Relaxed surfaces of InZr2Te4 (P2/m)

Miller indices refer to the conventional cell with roughly a = 6.8 Å, b = 3.9 Å, c = 8.3 Å, beta = 91.1°. A slab's termination, or an adsorbate's site, needn't be the most stable one. Unless it was free, the lattice is the bulk crystal's, which may come from another functional.

A (001) slab (4 In, 16 Te and 8 Zr atoms), relaxed in PBEsol:
28
Lattice="6.7603 0 0 0 7.802 0 0 0 31.885" pbc="T T F"
In 6.691 0 7.85
Te 2.213 0 9.91
Te 5.534 1.991 9.897
Te 2.167 3.901 9.909
Te 5.534 5.811 9.897
Zr 6.662 0 11.69
Zr 3.294 1.977 11.725
Zr 6.705 3.901 11.721
Zr 3.294 5.825 11.725
Te 4.413 0 13.506
Te 1.044 1.934 13.533
Te 4.43 3.901 13.531
Te 1.044 5.868 13.533
In 6.569 0 15.946
In 6.621 3.901 15.939
Te 2 0 18.354
Te 5.386 1.967 18.353
Te 2.017 3.901 18.379
Te 5.386 5.835 18.353
Zr 6.485 0 20.164
Zr 3.136 1.924 20.16
Zr 6.528 3.901 20.195
Zr 3.136 5.878 20.16
Te 4.263 0 21.976
Te 0.896 1.91 21.988
Te 4.217 3.901 21.975
Te 0.896 5.892 21.988
In 6.499 3.901 24.035

A (001) slab (2 In, 8 Te and 4 Zr atoms), relaxed in PBEsol with the first 5 atoms held:
14
Lattice="3.901 0 0 0 6.7603 0 0 0 29.4817" pbc="T T F"
Zr 1.95 3.298 11.721
Zr 0 6.678 11.721
Te 1.95 1.048 13.539
Te 0 4.415 13.525
In 0 6.595 15.943
In 0 0.009 7.802
Te 0 2.201 9.901
Te 1.95 5.522 9.887
Te 0 2.046 18.35
Te 1.95 5.409 18.36
Zr 1.95 3.146 20.173
Zr 0 6.558 20.187
Te 0 4.289 21.949
Te 1.95 0.907 21.975
